Relaxed surfaces of InNbO3BN (P3)

Miller indices refer to the conventional cell with roughly a = 5.1 Å, c = 20.4 Å. A slab's termination, or an adsorbate's site, needn't be the most stable one. Unless it was free, the lattice is the bulk crystal's, which may come from another functional.

A (0001) slab (4 B, 4 In, 4 N, 4 Nb and 12 O atoms), relaxed in r2SCAN with the first 10 atoms held:
28
Lattice="5.1342 0 0 -2.5671 4.4464 0 0 0 32.9404" pbc="T T F"
In 0 0 12.601
B 1.283 0.741 16.464
B 3.851 0.741 16.464
N 0 1.482 16.465
N 2.567 1.482 16.465
B 0 2.964 16.468
B 2.567 2.965 16.464
N -1.284 3.705 16.465
N 1.284 3.705 16.465
In 0 2.964 20.34
In 0 0 7.384
O 3.258 0.032 8.88
O 0.965 1.609 8.88
O 3.478 2.806 8.88
Nb 0 2.964 9.789
Nb 2.567 1.482 10.197
O -0.911 1.641 11.106
O 1.601 2.837 11.106
O -0.691 4.415 11.106
O 3.533 0.127 21.834
O 0.911 1.323 21.834
O 3.258 2.996 21.834
Nb 2.567 1.482 22.744
Nb 0 0 23.152
O 1.657 0.158 24.061
O 4.169 1.355 24.061
O 1.876 2.933 24.061
In 0 2.964 25.557

A (0001) slab (4 B, 4 In, 4 N, 4 Nb and 12 O atoms), relaxed in r2SCAN with the first 10 atoms held:
28
Lattice="5.1342 0 0 -2.5671 4.4464 0 0 0 31.1697" pbc="T T F"
O 3.536 0.126 12.758
O 0.908 1.321 12.758
O 3.257 2.999 12.758
Nb 2.567 1.482 13.656
Nb 0 0 14.087
O 1.665 0.151 14.979
O 4.171 1.367 14.979
O 1.865 2.929 14.979
In 0 2.964 16.476
In 0 0 18.569
B 1.283 0.741 7.369
B 3.851 0.741 7.369
N 0 1.482 7.366
N 2.567 1.482 7.372
B 0 2.964 7.369
B 2.567 2.964 7.369
N -1.284 3.705 7.366
N 1.284 3.705 7.366
In 0 2.964 11.263
O 3.269 0.035 20.068
O 0.963 1.598 20.068
O 3.469 2.814 20.068
Nb 0 2.964 20.961
Nb 2.567 1.482 21.391
O -0.909 1.643 22.29
O 1.598 2.838 22.29
O -0.69 4.412 22.29
In 0 0 23.784
